Relaxed point defects in AgAlP2S6 (Fdd2)

Each is one defect in a periodic cell, named by the atoms that it adds and removes. Nearby atoms may have rearranged, and its site needn't be the most stable one. Unless it was free, the lattice is the bulk crystal's, which may come from another functional.

S in place of one P atom (Ag6Al6P11S37, charge -2, atomic moments summing to 0.7 μB), loosely relaxed in r2SCAN+rVV10:
60
Lattice="0 -10.7668 0 0 -5.3834 10.3682 -11.5963 -5.3834 0" pbc="T T T"
S -11.547 -8.028 0.034
S -7.603 -13.522 0.136
Ag -7.738 -10.626 0.065
S -7.814 -7.996 0.083
Ag -3.904 -5.451 0.113
S -3.827 -8.228 0.181
S -0.189 -7.914 0.201
S -3.967 -2.608 0.166
Ag -11.464 -15.906 0.31
S -9.342 -5.506 1.57
Al -5.812 -13.418 1.742
Al -2.001 -8.243 1.787
Al -9.838 -7.697 1.77
S -5.762 -10.961 1.915
S -1.944 -10.587 1.972
S -9.901 -10.194 2.019
S -1.928 -5.708 1.97
S -5.918 -5.071 2.01
S -0.05 -2.03 3.213
S -7.596 -13.175 3.409
S -0.34 -8.34 3.361
S -4.1 -13.581 3.5
P -6.913 -11.288 3.548
P -0.488 -10.549 3.534
S -7.965 -8.057 3.476
S -3.763 -7.922 3.529
P -8.677 -9.929 3.574
P -3.031 -6.044 3.605
P -4.777 -4.703 3.631
S -9.868 -15.552 4.183
Ag -1.31 -13.907 5.048
Ag -10.171 -12.939 5.06
S -5.938 -10.796 5.27
S -1.576 -10.827 5.268
S -9.559 -10.507 5.343
Ag -5.929 -7.957 5.256
S -2.056 -5.529 5.342
S -5.709 -16.018 5.36
S -9.562 -16.718 5.746
Al -11.526 -16.296 6.921
Al -3.868 -16.134 6.93
Al -7.727 -10.826 6.883
S -7.68 -13.234 7.032
S -11.581 -13.904 7.077
S -3.942 -13.752 7.163
S -7.785 -8.398 7.189
S -3.783 -7.811 7.156
S -11.521 -18.725 7.269
S -9.448 -11.008 8.536
S -5.623 -16.353 8.635
S -1.809 -10.979 8.573
S -2.171 -16.021 8.677
P -8.737 -12.901 8.724
S -5.971 -10.653 8.664
P -10.549 -14.146 8.807
P -2.872 -14.136 8.822
P -1.107 -12.854 8.827
P -6.661 -8.757 8.816
P -4.894 -7.464 8.8
S -9.968 -16.074 8.928

S in place of one P atom (Ag6Al6P11S37, charge -4, atomic moments summing to 0.7 μB), loosely relaxed in r2SCAN+rVV10:
60
Lattice="0 -10.7668 0 0 -5.3834 10.3682 -11.5963 -5.3834 0" pbc="T T T"
S -0.186 -7.958 0.093
Ag -3.795 -5.616 0.076
S -3.965 -2.6 0.1
Ag -11.357 -15.967 0.242
S -7.6 -13.552 0.189
Ag -7.423 -10.489 0.179
S -3.807 -8.336 0.224
S -7.974 -7.87 0.172
S -11.56 -8.148 0.252
Al -5.727 -13.479 1.741
S -9.452 -10.909 1.808
Al -1.834 -8.456 1.764
Al -9.802 -7.661 1.796
S -1.761 -10.695 1.93
S -1.864 -5.813 1.942
S -5.797 -5.139 1.933
S -9.615 -16.254 2.067
S -5.511 -11.09 2.065
S -0.064 -8.214 3.217
S -11.369 -8.56 3.26
S -7.835 -8.342 3.286
S -3.874 -13.731 3.377
P -8.536 -10.234 3.425
S -7.34 -13.365 3.529
S -3.677 -8.042 3.508
P -6.721 -11.458 3.648
P -2.934 -6.176 3.582
P -4.654 -4.822 3.572
P -0.013 -10.319 3.726
S -10.65 -17.916 4.553
Ag -5.91 -8.04 5.135
S -9.462 -10.592 5.247
S -1.72 -10.351 5.178
S -5.657 -16.048 5.292
Ag -10.438 -12.833 5.314
S -2.042 -5.539 5.299
S -10.028 -15.357 5.354
Ag -2.466 -12.721 5.409
S -5.853 -10.868 5.4
S -11.534 -18.345 6.501
Al -0.132 -10.554 6.807
Al -7.744 -10.802 6.891
Al -3.816 -5.384 6.862
S -3.908 -7.812 7.112
S -4.029 -13.775 7.202
S -7.733 -13.185 7.199
S -7.823 -8.361 7.182
S -0.4 -8.118 7.409
S -9.537 -10.869 8.544
S -5.702 -16.334 8.614
S -2.193 -16.032 8.604
S -1.886 -10.982 8.593
S -10.051 -15.911 8.657
P -1.074 -12.874 8.688
S -6.033 -10.63 8.677
P -2.846 -14.123 8.841
P -8.904 -12.781 8.787
P -6.717 -8.738 8.832
P -4.962 -7.442 8.79
P -10.725 -14.029 8.864
